Relaxed structures from a DFT study of these cases:
- a 2-atom Cu cluster on Si(100)-(2×1), with one OH and one H on each dimer, and every OH on the same side of the row
- a single Cu adatom on Si(100)-(2×1), with one OH and one H on each dimer, and every OH on the same side of the row
- a 3-atom Cu cluster on Si(100)-(2×1), with one OH and one H on each dimer, and every OH on the same side of the row
- a 4-atom Cu cluster on Si(100)-(2×1), with one OH and one H on each dimer, and every OH on the same side of the row
- a 5-atom Cu cluster on Si(100)-(2×1), with one OH and one H on each dimer, and every OH on the same side of the row
- a 6-atom Cu cluster on Si(100)-(2×1), with one OH and one H on each dimer, and every OH on the same side of the row

They can include metastable forms and reference structures, such as a clean host or a free molecule. Learned potentials proposed many of the starting structures, and made any amorphous part.

A slab (Cu5H24O4Si56), relaxed in rev-vdW-DF2 with the first 32 atoms held:
89
Lattice="10.8715 0 0 0 10.8715 0 0 0 29.5" pbc="T T F"
H 0.806 0.806 2.006
H 6.239 0.804 2
H 1.912 1.912 2.006
H 7.35 1.914 2
H 3.524 3.524 2.006
H 8.957 3.522 2
H 4.63 4.63 2.006
H 10.068 4.632 2
H 0.804 6.239 2
H 6.242 6.242 2.006
H 7.348 7.348 2.006
H 1.914 7.35 2
H 3.522 8.957 2
H 8.959 8.959 2.006
H 4.632 10.068 2
H 10.066 10.066 2.006
Si 0 0 2.928
Si 5.436 0 2.928
Si 2.718 2.718 2.928
Si 8.154 2.718 2.928
Si 0 5.436 2.928
Si 5.436 5.436 2.928
Si 2.718 8.154 2.928
Si 8.154 8.154 2.928
Si 4.077 1.359 4.287
Si 9.513 1.359 4.287
Si 1.359 4.077 4.287
Si 6.795 4.077 4.287
Si 4.077 6.795 4.287
Si 9.513 6.795 4.287
Si 1.359 9.513 4.287
Si 6.795 9.513 4.287
Si 5.42 8.172 5.641
Si 2.73 10.857 5.644
Si 8.133 0.018 5.651
Si 5.45 2.699 5.652
Si 10.855 2.735 5.66
Si 8.173 5.412 5.651
Si 2.705 5.454 5.657
Si 0.022 8.143 5.652
Si 6.794 6.798 6.94
Si 9.511 9.518 6.949
Si 1.358 1.35 6.963
Si 4.085 4.076 6.962
Si 6.803 1.371 7.089
Si 9.507 4.07 7.093
Si 1.375 6.814 7.085
Si 4.073 9.512 7.053
Si 10.853 0.011 8.281
Si 2.723 2.71 8.279
Si 5.438 5.445 8.265
Si 8.192 8.115 8.25
Si 0.014 5.448 8.448
Si 5.438 10.848 8.442
Si 8.146 2.704 8.502
Si 2.755 8.18 8.484
Si 1.41 4.03 9.707
Si 6.766 4.179 9.738
Si 9.504 6.854 9.747
Si 9.566 1.301 9.787
Si 4.212 6.746 9.811
Si 6.971 9.383 9.799
Si 1.288 9.629 9.799
Si 3.994 1.471 9.867
Cu 5.035 10.328 10.658
Si 4.893 3.428 10.921
Si 3.119 5.022 10.949
Cu 3.222 8.639 10.872
Si 2.075 0.618 11.019
Si 0.402 2.351 10.99
Si 7.797 5.866 10.997
Si 6.092 7.54 11.046
Si 10.434 8.611 10.999
Si 8.757 10.314 10.979
Cu 5.031 1.457 12.177
H 8.214 5.402 12.363
H 10.822 8.22 12.398
O 10.705 2.836 12.495
H 5.293 3.078 12.451
O 2.503 5.369 12.476
H 2.282 0.382 12.598
Cu 3.692 10.311 12.556
O 8.22 10.624 12.601
O 5.84 7.797 12.704
H 4.942 8.205 12.825
Cu 6.168 10.369 12.797
H 0.355 3.538 12.922
H 2.91 6.13 12.929
H 8.613 0.539 13.024

A slab (Cu6H24O4Si56), relaxed in r2SCAN+rVV10 with the first 32 atoms held:
90
Lattice="10.8715 0 0 0 10.8715 0 0 0 29.5" pbc="T T F"
H 0.806 0.806 2.006
H 6.239 0.804 2
H 1.912 1.912 2.006
H 7.35 1.914 2
H 3.524 3.524 2.006
H 8.957 3.522 2
H 4.63 4.63 2.006
H 10.068 4.632 2
H 0.804 6.239 2
H 6.242 6.242 2.006
H 7.348 7.348 2.006
H 1.914 7.35 2
H 3.522 8.957 2
H 8.959 8.959 2.006
H 4.632 10.068 2
H 10.066 10.066 2.006
Si 0 0 2.928
Si 5.436 0 2.928
Si 2.718 2.718 2.928
Si 8.154 2.718 2.928
Si 0 5.436 2.928
Si 5.436 5.436 2.928
Si 2.718 8.154 2.928
Si 8.154 8.154 2.928
Si 4.077 1.359 4.287
Si 9.513 1.359 4.287
Si 1.359 4.077 4.287
Si 6.795 4.077 4.287
Si 4.077 6.795 4.287
Si 9.513 6.795 4.287
Si 1.359 9.513 4.287
Si 6.795 9.513 4.287
Si 5.463 2.71 5.648
Si 10.862 2.734 5.637
Si 2.697 5.449 5.643
Si 8.168 5.421 5.64
Si 0.014 8.133 5.637
Si 2.733 10.842 5.633
Si 8.137 0.027 5.654
Si 5.414 8.168 5.652
Si 1.355 1.337 6.923
Si 4.079 4.08 6.94
Si 6.78 6.778 6.942
Si 9.513 9.506 6.932
Si 9.533 4.091 7.045
Si 6.812 1.391 7.084
Si 1.338 6.777 7.054
Si 4.057 9.506 7.068
Si 2.773 2.641 8.231
Si 8.166 8.124 8.245
Si 5.409 5.442 8.294
Si 0.021 10.839 8.267
Si 5.433 0.011 8.421
Si 8.219 2.761 8.473
Si 0.007 5.413 8.488
Si 2.67 8.111 8.459
Si 6.813 9.439 9.637
Si 9.58 1.207 9.775
Si 4.041 1.36 9.75
Si 1.542 3.844 9.786
Si 6.78 4.17 9.778
Si 4.048 6.694 9.794
Si 1.266 9.505 9.777
Si 9.385 6.859 9.865
Cu 1.679 6.966 10.477
Cu 9.2 3.244 10.708
Cu 10.85 5.123 10.793
Si 5.742 7.825 10.945
Si 2.297 0.354 10.978
Si 4.987 3.161 10.951
Si 7.427 6.134 10.957
Si 10.227 8.778 10.966
Si 8.474 10.408 10.961
Si 0.605 2.064 11.064
Si 3.251 4.832 11.062
Cu 7.197 3.262 11.968
Cu 10.759 6.894 12.206
Cu 9.012 4.951 12.288
H 2.72 10.816 12.347
H 5.572 2.738 12.359
O 5.296 8.379 12.435
H 7.693 5.932 12.538
H 10.48 8.505 12.527
O 7.898 10.819 12.461
H 8.084 0.863 12.725
O 0.462 2.25 12.701
O 3.042 5.014 12.687
H 5.843 9.081 12.805
H 2.256 5.533 12.913
H 10.726 2.961 12.954

A slab (Cu6H24O4Si56), relaxed in r2SCAN+rVV10 with the first 32 atoms held:
90
Lattice="10.8715 0 0 0 10.8715 0 0 0 29.5" pbc="T T F"
H 0.806 0.806 2.006
H 6.239 0.804 2
H 1.912 1.912 2.006
H 7.35 1.914 2
H 3.524 3.524 2.006
H 8.957 3.522 2
H 4.63 4.63 2.006
H 10.068 4.632 2
H 0.804 6.239 2
H 6.242 6.242 2.006
H 7.348 7.348 2.006
H 1.914 7.35 2
H 3.522 8.957 2
H 8.959 8.959 2.006
H 4.632 10.068 2
H 10.066 10.066 2.006
Si 0 0 2.928
Si 5.436 0 2.928
Si 2.718 2.718 2.928
Si 8.154 2.718 2.928
Si 0 5.436 2.928
Si 5.436 5.436 2.928
Si 2.718 8.154 2.928
Si 8.154 8.154 2.928
Si 4.077 1.359 4.287
Si 9.513 1.359 4.287
Si 1.359 4.077 4.287
Si 6.795 4.077 4.287
Si 4.077 6.795 4.287
Si 9.513 6.795 4.287
Si 1.359 9.513 4.287
Si 6.795 9.513 4.287
Si 8.128 0.033 5.646
Si 5.463 2.703 5.645
Si 10.856 2.734 5.63
Si 8.163 5.42 5.635
Si 2.695 5.456 5.64
Si 0.015 8.137 5.636
Si 2.742 10.843 5.648
Si 5.416 8.171 5.661
Si 1.362 1.354 6.926
Si 4.077 4.081 6.92
Si 9.509 9.517 6.915
Si 9.508 4.074 7.024
Si 6.783 6.776 6.954
Si 6.81 1.385 7.091
Si 1.354 6.799 7.061
Si 4.072 9.509 7.095
Si 2.755 2.688 8.237
Si 8.148 8.168 8.242
Si 0.019 10.845 8.247
Si 5.412 5.416 8.287
Si 10.854 5.413 8.413
Si 5.451 0.015 8.463
Si 8.207 2.75 8.483
Si 2.696 8.13 8.484
Si 4.024 1.392 9.741
Si 1.451 3.949 9.721
Si 6.839 9.447 9.706
Si 1.303 9.564 9.744
Si 9.604 1.2 9.771
Si 6.728 4.146 9.812
Si 4.098 6.714 9.764
Si 9.415 6.885 9.77
Cu 10.347 4.856 10.58
Cu 8.759 3.098 10.73
Si 7.542 6.037 10.95
Si 10.317 8.742 10.947
Si 2.269 0.44 10.975
Si 0.553 2.153 10.986
Si 4.881 3.223 10.954
Si 3.175 4.9 10.968
Si 5.832 7.738 10.966
Si 8.576 10.371 10.993
Cu 6.965 3.179 12.211
Cu 10.298 6.718 12.173
H 2.699 0.013 12.34
H 5.295 2.849 12.435
H 10.719 8.315 12.426
Cu 8.926 4.688 12.485
O 2.575 5.153 12.543
H 7.75 5.869 12.546
O 5.298 8.197 12.472
O 8.128 10.794 12.531
H 7.999 0.886 12.637
O 0.401 2.466 12.651
Cu 0.493 4.716 12.754
H 10.335 2.511 12.912
H 5.85 8.834 12.939
H 2.913 5.918 13.021

A slab (Cu6H24O4Si56), relaxed in r2SCAN+rVV10 with the first 32 atoms held:
90
Lattice="10.8715 0 0 0 10.8715 0 0 0 29.5" pbc="T T F"
H 0.806 0.806 2.006
H 6.239 0.804 2
H 1.912 1.912 2.006
H 7.35 1.914 2
H 3.524 3.524 2.006
H 8.957 3.522 2
H 4.63 4.63 2.006
H 10.068 4.632 2
H 0.804 6.239 2
H 6.242 6.242 2.006
H 7.348 7.348 2.006
H 1.914 7.35 2
H 3.522 8.957 2
H 8.959 8.959 2.006
H 4.632 10.068 2
H 10.066 10.066 2.006
Si 0 0 2.928
Si 5.436 0 2.928
Si 2.718 2.718 2.928
Si 8.154 2.718 2.928
Si 0 5.436 2.928
Si 5.436 5.436 2.928
Si 2.718 8.154 2.928
Si 8.154 8.154 2.928
Si 4.077 1.359 4.287
Si 9.513 1.359 4.287
Si 1.359 4.077 4.287
Si 6.795 4.077 4.287
Si 4.077 6.795 4.287
Si 9.513 6.795 4.287
Si 1.359 9.513 4.287
Si 6.795 9.513 4.287
Si 8.137 0.017 5.629
Si 5.443 2.703 5.635
Si 10.846 2.741 5.641
Si 8.166 5.421 5.636
Si 0.024 8.124 5.644
Si 2.75 10.856 5.643
Si 2.699 5.452 5.662
Si 5.408 8.188 5.652
Si 1.37 1.37 6.91
Si 6.787 6.796 6.92
Si 9.514 9.506 6.919
Si 6.785 1.351 7.025
Si 4.064 4.056 6.957
Si 9.503 4.086 7.062
Si 1.352 6.793 7.093
Si 4.089 9.542 7.102
Si 8.174 8.126 8.243
Si 0.052 10.839 8.21
Si 2.699 2.694 8.294
Si 5.433 5.437 8.252
Si 8.126 2.699 8.409
Si 5.487 0.036 8.499
Si 10.845 5.419 8.483
Si 2.725 8.169 8.469
Si 9.627 1.249 9.662
Si 4.111 6.72 9.704
Si 9.443 6.841 9.747
Si 1.287 9.547 9.741
Si 4.016 1.416 9.826
Si 1.37 3.996 9.756
Si 6.688 4.146 9.795
Si 6.855 9.32 9.757
Cu 7.656 2.118 10.594
Cu 6.109 0.329 10.778
Si 2.138 0.512 10.944
Si 10.359 8.633 10.941
Si 0.441 2.19 10.961
Si 4.794 3.321 10.963
Si 3.093 5.022 10.962
Si 7.587 6.017 10.95
Si 5.841 7.636 10.999
Si 8.642 10.403 10.952
Cu 4.221 0.431 12.128
Cu 7.591 3.998 12.18
H 10.775 8.245 12.331
H 2.552 0.147 12.43
H 8.002 5.601 12.427
Cu 6.176 1.982 12.47
O 10.723 2.447 12.537
O 2.566 5.491 12.468
O 5.401 8.072 12.533
H 5.008 3.155 12.56
H 5.332 9.043 12.638
O 8.706 10.754 12.634
Cu 8.583 1.986 12.81
H 3.123 6.13 12.925
H 0.153 3.251 12.974
H 9.303 10.174 13.121

A slab (Cu6H24O4Si56), relaxed in r2SCAN+rVV10 with the first 32 atoms held:
90
Lattice="10.8715 0 0 0 10.8715 0 0 0 29.5" pbc="T T F"
H 0.806 0.806 2.006
H 6.239 0.804 2
H 1.912 1.912 2.006
H 7.35 1.914 2
H 3.524 3.524 2.006
H 8.957 3.522 2
H 4.63 4.63 2.006
H 10.068 4.632 2
H 0.804 6.239 2
H 6.242 6.242 2.006
H 7.348 7.348 2.006
H 1.914 7.35 2
H 3.522 8.957 2
H 8.959 8.959 2.006
H 4.632 10.068 2
H 10.066 10.066 2.006
Si 0 0 2.928
Si 5.436 0 2.928
Si 2.718 2.718 2.928
Si 8.154 2.718 2.928
Si 0 5.436 2.928
Si 5.436 5.436 2.928
Si 2.718 8.154 2.928
Si 8.154 8.154 2.928
Si 4.077 1.359 4.287
Si 9.513 1.359 4.287
Si 1.359 4.077 4.287
Si 6.795 4.077 4.287
Si 4.077 6.795 4.287
Si 9.513 6.795 4.287
Si 1.359 9.513 4.287
Si 6.795 9.513 4.287
Si 5.452 2.689 5.632
Si 8.18 5.427 5.646
Si 2.708 5.452 5.638
Si 0.015 8.139 5.639
Si 5.412 8.169 5.641
Si 2.731 10.853 5.637
Si 8.134 0.014 5.651
Si 10.855 2.744 5.654
Si 1.358 1.351 6.936
Si 4.074 4.054 6.924
Si 6.794 6.799 6.934
Si 9.502 9.499 6.945
Si 1.379 6.808 7.048
Si 6.775 1.351 7.068
Si 9.53 4.11 7.084
Si 4.055 9.498 7.057
Si 5.493 5.362 8.227
Si 2.735 2.688 8.266
Si 8.115 8.168 8.284
Si 0.02 10.836 8.255
Si 8.152 2.726 8.419
Si 0.062 5.481 8.474
Si 2.723 8.132 8.486
Si 5.387 10.835 8.458
Si 9.525 1.279 9.638
Si 3.974 1.357 9.787
Si 1.415 3.922 9.768
Si 6.763 4.08 9.753
Si 4.269 6.556 9.785
Si 9.485 6.899 9.761
Si 6.765 9.409 9.797
Si 1.229 9.581 9.899
Cu 4.43 9.697 10.48
Cu 1.126 5.949 10.736
Cu 2.727 7.87 10.783
Si 2.053 0.651 10.983
Si 0.298 2.267 10.967
Si 5.015 3.075 10.979
Si 7.723 5.869 10.961
Si 10.126 8.854 10.964
Si 8.448 10.546 10.951
Si 3.333 4.785 11.072
Si 5.988 7.529 11.063
Cu 9.953 5.986 11.932
Cu 2.623 9.636 12.194
Cu 0.871 7.702 12.251
O 7.982 0.24 12.432
H 5.434 2.669 12.351
H 8.351 5.439 12.352
H 2.336 0.37 12.537
O 10.582 2.711 12.454
H 10.403 8.637 12.542
H 10.773 3.631 12.702
O 3.205 4.984 12.71
O 5.755 7.728 12.683
H 8.523 0.945 12.805
H 4.961 8.244 12.891
H 2.609 5.704 12.966

A slab (Cu6H24O4Si56), relaxed in r2SCAN+rVV10 with the first 32 atoms held:
90
Lattice="10.8715 0 0 0 10.8715 0 0 0 29.5" pbc="T T F"
H 0.806 0.806 2.006
H 6.239 0.804 2
H 1.912 1.912 2.006
H 7.35 1.914 2
H 3.524 3.524 2.006
H 8.957 3.522 2
H 4.63 4.63 2.006
H 10.068 4.632 2
H 0.804 6.239 2
H 6.242 6.242 2.006
H 7.348 7.348 2.006
H 1.914 7.35 2
H 3.522 8.957 2
H 8.959 8.959 2.006
H 4.632 10.068 2
H 10.066 10.066 2.006
Si 0 0 2.928
Si 5.436 0 2.928
Si 2.718 2.718 2.928
Si 8.154 2.718 2.928
Si 0 5.436 2.928
Si 5.436 5.436 2.928
Si 2.718 8.154 2.928
Si 8.154 8.154 2.928
Si 4.077 1.359 4.287
Si 9.513 1.359 4.287
Si 1.359 4.077 4.287
Si 6.795 4.077 4.287
Si 4.077 6.795 4.287
Si 9.513 6.795 4.287
Si 1.359 9.513 4.287
Si 6.795 9.513 4.287
Si 8.149 0.017 5.646
Si 5.457 2.701 5.643
Si 10.848 2.73 5.636
Si 8.168 5.417 5.636
Si 2.699 5.451 5.648
Si 0.007 8.134 5.636
Si 2.742 10.861 5.644
Si 5.425 8.175 5.652
Si 1.349 1.358 6.932
Si 4.071 4.064 6.94
Si 6.8 6.787 6.943
Si 9.506 9.494 6.949
Si 9.496 4.061 7.047
Si 6.824 1.375 7.061
Si 1.335 6.791 7.057
Si 4.105 9.548 7.071
Si 2.679 2.729 8.263
Si 5.466 5.393 8.257
Si 8.157 8.129 8.292
Si 0.054 10.808 8.257
Si 10.826 5.398 8.442
Si 2.719 8.164 8.396
Si 5.504 0.041 8.476
Si 8.174 2.708 8.496
Si 4.09 6.721 9.616
Si 4.052 1.464 9.731
Si 1.331 3.961 9.782
Si 9.403 6.785 9.798
Si 6.841 9.379 9.811
Si 1.353 9.514 9.753
Si 9.718 1.09 9.867
Si 6.672 4.162 9.928
Cu 9.932 4.427 10.535
Cu 6.828 0.58 10.714
Cu 8.291 2.573 10.783
Si 4.686 3.399 10.945
Si 3.032 5.099 10.912
Si 2.353 0.404 10.976
Si 7.46 6.127 11.008
Si 5.689 7.732 10.981
Si 10.498 8.472 10.979
Si 0.619 2.079 11.08
Si 8.825 10.157 11.136
Cu 4.712 0.428 11.797
Cu 6.367 2.327 12.175
Cu 8.119 4.285 12.237
H 0.049 8.052 12.347
H 3.051 10.841 12.317
O 2.7 5.764 12.405
O 5.08 8.258 12.433
H 4.973 3.179 12.515
H 7.736 5.864 12.571
O 0.416 2.384 12.695
H 4.377 7.703 12.792
O 8.691 10.356 12.772
H 10.451 2.845 12.869
H 8.038 0.15 13.034
H 2.145 5.241 12.992

A slab (Cu6H24O4Si56), relaxed in r2SCAN+rVV10 with the first 32 atoms held:
90
Lattice="10.8715 0 0 0 10.8715 0 0 0 29.5" pbc="T T F"
H 0.806 0.806 2.006
H 6.239 0.804 2
H 1.912 1.912 2.006
H 7.35 1.914 2
H 3.524 3.524 2.006
H 8.957 3.522 2
H 4.63 4.63 2.006
H 10.068 4.632 2
H 0.804 6.239 2
H 6.242 6.242 2.006
H 7.348 7.348 2.006
H 1.914 7.35 2
H 3.522 8.957 2
H 8.959 8.959 2.006
H 4.632 10.068 2
H 10.066 10.066 2.006
Si 0 0 2.928
Si 5.436 0 2.928
Si 2.718 2.718 2.928
Si 8.154 2.718 2.928
Si 0 5.436 2.928
Si 5.436 5.436 2.928
Si 2.718 8.154 2.928
Si 8.154 8.154 2.928
Si 4.077 1.359 4.287
Si 9.513 1.359 4.287
Si 1.359 4.077 4.287
Si 6.795 4.077 4.287
Si 4.077 6.795 4.287
Si 9.513 6.795 4.287
Si 1.359 9.513 4.287
Si 6.795 9.513 4.287
Si 5.461 2.688 5.644
Si 10.845 2.751 5.647
Si 8.179 5.421 5.644
Si 2.704 5.451 5.627
Si 0.01 8.137 5.63
Si 5.415 8.175 5.641
Si 2.733 10.856 5.634
Si 8.135 0.016 5.66
Si 1.355 1.363 6.919
Si 4.081 4.074 6.922
Si 6.798 6.801 6.926
Si 1.356 6.79 7.022
Si 9.504 9.491 6.954
Si 6.788 1.355 7.095
Si 9.52 4.101 7.094
Si 4.077 9.527 7.063
Si 10.865 0.009 8.245
Si 2.74 2.691 8.237
Si 5.473 5.407 8.232
Si 8.139 8.134 8.293
Si 2.702 8.136 8.401
Si 8.16 2.732 8.464
Si 0.051 5.467 8.476
Si 5.417 10.854 8.489
Si 9.548 1.288 9.702
Si 6.733 4.115 9.749
Si 4.196 6.682 9.717
Si 4.018 1.421 9.752
Si 1.433 3.889 9.752
Si 9.465 6.871 9.827
Si 6.82 9.434 9.765
Si 1.257 9.603 9.784
Cu 2.219 7.563 10.557
Cu 0.654 5.785 10.725
Si 2.158 0.602 10.945
Si 7.603 5.943 10.95
Si 0.406 2.204 10.984
Si 4.961 3.186 10.976
Si 3.241 4.903 10.986
Si 5.918 7.622 10.966
Si 10.23 8.791 10.966
Si 8.527 10.48 10.974
Cu 9.686 5.897 12.144
Cu 2.16 9.438 12.123
H 2.563 0.162 12.424
H 5.375 2.772 12.351
H 8.039 5.558 12.431
Cu 0.772 7.414 12.439
O 7.979 0.09 12.469
O 10.817 2.658 12.511
O 5.314 7.886 12.541
H 10.709 3.627 12.602
H 10.47 8.589 12.554
O 3.126 5.208 12.66
Cu 3.229 7.452 12.721
H 8.519 0.749 12.919
H 2.192 5.244 12.938
H 5.639 8.67 13

A slab (Cu6H24O4Si56), relaxed in r2SCAN+rVV10 with the first 32 atoms held:
90
Lattice="10.8715 0 0 0 10.8715 0 0 0 29.5" pbc="T T F"
H 0.806 0.806 2.006
H 6.239 0.804 2
H 1.912 1.912 2.006
H 7.35 1.914 2
H 3.524 3.524 2.006
H 8.957 3.522 2
H 4.63 4.63 2.006
H 10.068 4.632 2
H 0.804 6.239 2
H 6.242 6.242 2.006
H 7.348 7.348 2.006
H 1.914 7.35 2
H 3.522 8.957 2
H 8.959 8.959 2.006
H 4.632 10.068 2
H 10.066 10.066 2.006
Si 0 0 2.928
Si 5.436 0 2.928
Si 2.718 2.718 2.928
Si 8.154 2.718 2.928
Si 0 5.436 2.928
Si 5.436 5.436 2.928
Si 2.718 8.154 2.928
Si 8.154 8.154 2.928
Si 4.077 1.359 4.287
Si 9.513 1.359 4.287
Si 1.359 4.077 4.287
Si 6.795 4.077 4.287
Si 4.077 6.795 4.287
Si 9.513 6.795 4.287
Si 1.359 9.513 4.287
Si 6.795 9.513 4.287
Si 8.139 0.015 5.626
Si 5.444 2.701 5.631
Si 10.848 2.742 5.643
Si 8.166 5.422 5.635
Si 0.024 8.124 5.641
Si 2.747 10.858 5.642
Si 2.7 5.451 5.661
Si 5.407 8.188 5.653
Si 1.372 1.373 6.918
Si 6.788 6.796 6.924
Si 9.517 9.508 6.918
Si 6.787 1.347 7.022
Si 4.069 4.054 6.956
Si 9.509 4.097 7.067
Si 1.349 6.792 7.092
Si 4.081 9.541 7.102
Si 8.176 8.127 8.236
Si 0.051 10.843 8.208
Si 2.708 2.698 8.298
Si 5.436 5.433 8.252
Si 8.132 2.701 8.395
Si 5.485 0.031 8.487
Si 10.848 5.426 8.492
Si 2.715 8.169 8.466
Si 9.668 1.273 9.666
Si 4.102 6.713 9.691
Si 6.83 9.287 9.737
Si 1.284 9.557 9.748
Si 4.04 1.429 9.833
Si 1.379 4.002 9.76
Si 6.686 4.144 9.804
Si 9.44 6.855 9.757
Cu 7.693 2.103 10.566
Cu 6.159 0.295 10.767
Si 2.159 0.514 10.94
Si 7.578 6.033 10.944
Si 10.329 8.673 10.93
Si 0.481 2.198 10.964
Si 4.776 3.355 10.974
Si 3.079 5.046 10.967
Si 5.815 7.62 10.986
Si 8.608 10.446 10.959
Cu 4.246 0.434 12.084
Cu 7.616 3.999 12.112
H 10.712 8.316 12.339
H 2.598 0.133 12.422
Cu 6.194 1.981 12.42
H 7.988 5.602 12.424
O 10.76 2.46 12.542
O 2.548 5.544 12.463
O 5.348 8.084 12.507
H 5.028 3.153 12.561
H 5.33 9.057 12.612
O 8.704 10.771 12.651
Cu 8.625 2.008 12.767
H 3.092 6.214 12.892
H 0.178 3.278 12.963
H 9.335 10.201 13.107

A slab (Cu6H24O4Si56), relaxed in r2SCAN+rVV10 with the first 32 atoms held:
90
Lattice="10.8715 0 0 0 10.8715 0 0 0 29.5" pbc="T T F"
H 0.806 0.806 2.006
H 6.239 0.804 2
H 1.912 1.912 2.006
H 7.35 1.914 2
H 3.524 3.524 2.006
H 8.957 3.522 2
H 4.63 4.63 2.006
H 10.068 4.632 2
H 0.804 6.239 2
H 6.242 6.242 2.006
H 7.348 7.348 2.006
H 1.914 7.35 2
H 3.522 8.957 2
H 8.959 8.959 2.006
H 4.632 10.068 2
H 10.066 10.066 2.006
Si 0 0 2.928
Si 5.436 0 2.928
Si 2.718 2.718 2.928
Si 8.154 2.718 2.928
Si 0 5.436 2.928
Si 5.436 5.436 2.928
Si 2.718 8.154 2.928
Si 8.154 8.154 2.928
Si 4.077 1.359 4.287
Si 9.513 1.359 4.287
Si 1.359 4.077 4.287
Si 6.795 4.077 4.287
Si 4.077 6.795 4.287
Si 9.513 6.795 4.287
Si 1.359 9.513 4.287
Si 6.795 9.513 4.287
Si 8.127 0.019 5.635
Si 5.448 2.704 5.639
Si 10.845 2.746 5.647
Si 8.175 5.413 5.647
Si 0.03 8.132 5.643
Si 5.425 8.164 5.64
Si 2.731 10.857 5.636
Si 2.702 5.458 5.652
Si 1.353 1.366 6.929
Si 4.074 4.073 6.943
Si 6.792 6.776 6.944
Si 9.505 9.505 6.908
Si 4.083 9.512 7.038
Si 6.787 1.364 7.055
Si 9.509 4.084 7.091
Si 1.366 6.797 7.095
Si 10.831 0.024 8.222
Si 8.196 8.113 8.236
Si 2.703 2.716 8.267
Si 5.451 5.397 8.282
Si 5.423 10.862 8.427
Si 8.135 2.703 8.462
Si 0.021 5.438 8.488
Si 2.751 8.172 8.462
Si 9.559 1.307 9.717
Si 1.407 3.991 9.747
Si 6.884 9.379 9.702
Si 1.256 9.67 9.715
Si 3.886 1.347 9.78
Si 6.735 4.089 9.776
Si 4.208 6.67 9.818
Si 9.454 6.818 9.759
Cu 3.231 8.581 10.7
Cu 4.954 10.232 10.664
Si 4.882 3.18 10.945
Si 10.263 8.724 10.878
Si 8.581 10.425 10.924
Si 0.424 2.257 10.995
Si 3.202 4.898 10.965
Si 7.72 5.836 10.997
Si 6.058 7.579 11.033
Si 2.073 0.53 11.182
Cu 1.333 9.248 12.113
Cu 4.316 1.221 12.205
O 8.182 0.087 12.444
H 5.173 2.693 12.429
O 10.825 2.947 12.44
H 8.173 5.419 12.356
H 10.722 8.477 12.387
O 2.802 5.474 12.531
Cu 3.507 9.965 12.642
O 5.971 7.846 12.67
Cu 2.876 7.537 12.788
H 5.294 8.509 12.914
H 7.518 10.449 12.921
H 10.289 2.391 13.016
H 2.143 4.949 13.005
H 4.505 0.133 13.454

A slab (Cu6H24O4Si56), relaxed in PBEsol with the first 32 atoms held:
90
Lattice="10.8715 0 0 0 10.8715 0 0 0 29.5" pbc="T T F"
H 0.806 0.806 2.006
H 6.239 0.804 2
H 1.912 1.912 2.006
H 7.35 1.914 2
H 3.524 3.524 2.006
H 8.957 3.522 2
H 4.63 4.63 2.006
H 10.068 4.632 2
H 0.804 6.239 2
H 6.242 6.242 2.006
H 7.348 7.348 2.006
H 1.914 7.35 2
H 3.522 8.957 2
H 8.959 8.959 2.006
H 4.632 10.068 2
H 10.066 10.066 2.006
Si 0 0 2.928
Si 5.436 0 2.928
Si 2.718 2.718 2.928
Si 8.154 2.718 2.928
Si 0 5.436 2.928
Si 5.436 5.436 2.928
Si 2.718 8.154 2.928
Si 8.154 8.154 2.928
Si 4.077 1.359 4.287
Si 9.513 1.359 4.287
Si 1.359 4.077 4.287
Si 6.795 4.077 4.287
Si 4.077 6.795 4.287
Si 9.513 6.795 4.287
Si 1.359 9.513 4.287
Si 6.795 9.513 4.287
Si 8.135 0.015 5.65
Si 5.454 2.687 5.625
Si 8.181 5.427 5.642
Si 2.709 5.452 5.633
Si 0.013 8.14 5.634
Si 5.411 8.172 5.639
Si 2.732 10.853 5.632
Si 10.854 2.744 5.653
Si 1.358 1.348 6.931
Si 4.073 4.048 6.914
Si 6.8 6.806 6.929
Si 9.503 9.498 6.944
Si 1.382 6.814 7.036
Si 6.777 1.357 7.062
Si 9.526 4.109 7.079
Si 4.054 9.502 7.054
Si 5.507 5.348 8.205
Si 2.742 2.676 8.26
Si 8.114 8.176 8.291
Si 0.035 10.822 8.254
Si 8.147 2.731 8.417
Si 5.389 10.843 8.448
Si 0.067 5.477 8.451
Si 2.728 8.131 8.483
Si 9.525 1.269 9.612
Si 1.413 3.909 9.747
Si 4.272 6.552 9.742
Si 9.491 6.891 9.748
Si 3.979 1.352 9.788
Si 6.757 4.084 9.756
Si 6.749 9.416 9.796
Si 1.244 9.56 9.9
Cu 4.366 9.638 10.384
Cu 1.052 5.95 10.679
Cu 2.708 7.799 10.786
Si 7.713 5.888 10.948
Si 10.114 8.856 10.939
Si 8.442 10.555 10.94
Si 2.045 0.658 10.964
Si 0.284 2.267 10.952
Si 4.991 3.098 10.972
Si 3.3 4.803 11.043
Si 5.97 7.532 11.043
Cu 9.911 6.011 11.938
Cu 2.571 9.616 12.144
Cu 0.842 7.693 12.23
O 8.009 0.275 12.428
H 5.412 2.698 12.359
O 10.555 2.748 12.429
H 8.342 5.457 12.365
H 2.363 0.346 12.525
H 10.385 8.616 12.541
H 10.672 3.715 12.595
O 3.149 5.017 12.684
O 5.698 7.738 12.662
H 8.582 0.988 12.765
H 4.857 8.224 12.822
H 2.496 5.726 12.889
